Relaxed structures: Fm-3m CeO2(111) on P-3m1 MgBr2(0001)

1 cell of CeO2(111) on 1 of MgBr2(0001), with [1-10] along [11-20]; the film is strained by −0.3% and −0.3% in the plane and +0.5% along its normal. The learned potential PET-MAD placed the film on the substrate, for up to three pairs of terminations. DFT then relaxed up to 6 Å on each side of the interface, with the rest of the substrate held and the rest of the film rigid, and the same atoms of each slab alone.

The interface (6 Br, 6 Ce, 3 Mg and 12 O atoms), relaxed in r2SCAN+rVV10:
27
Lattice="3.8236 0 0 -1.9118 3.3114 0 0 0 50.4" pbc="T T F"
Br 1.914 1.105 7.488
Mg 0 0.002 8.991
Br 0.003 2.209 10.486
Br 1.912 1.104 13.745
Mg 0 0 15.243
Br 0 2.208 16.74
Br 1.92 3.294 20.023
Mg 0.008 2.19 21.526
Br 1.921 1.086 23.011
O 0.013 2.181 25.737
Ce 1.925 1.077 26.502
O 1.925 3.284 27.294
O 1.925 1.077 28.822
Ce 1.925 3.284 29.62
O 0.014 2.18 30.407
O 1.925 3.284 31.976
Ce 0.014 2.18 32.763
O 1.926 1.076 33.549
O 0.014 2.18 35.122
Ce 1.926 1.076 35.909
O 1.925 3.284 36.695
O 1.925 1.076 38.259
Ce 1.923 3.286 39.037
O 0.015 2.181 39.838
O -1.896 3.285 41.364
Ce 0.016 2.18 42.165
O 1.929 1.078 42.927

The strained slab of Fm-3m CeO2(111) alone (6 Ce and 12 O atoms), relaxed in r2SCAN+rVV10:
18
Lattice="3.8236 0 0 -1.9118 3.3114 0 0 0 30.24" pbc="T T F"
O 0.014 2.176 6.52
Ce 1.926 1.073 7.287
O 1.926 3.28 8.078
O 1.926 1.073 9.604
Ce 1.926 3.281 10.405
O 0.014 2.177 11.191
O 1.926 3.281 12.761
Ce 0.014 2.177 13.547
O 1.926 1.074 14.334
O 0.014 2.177 15.907
Ce 1.926 1.074 16.693
O 1.926 3.281 17.48
O 1.926 1.073 19.043
Ce 1.924 3.283 19.822
O 0.015 2.178 20.622
O 1.928 3.282 22.149
Ce 0.016 2.177 22.95
O 1.93 1.075 23.711
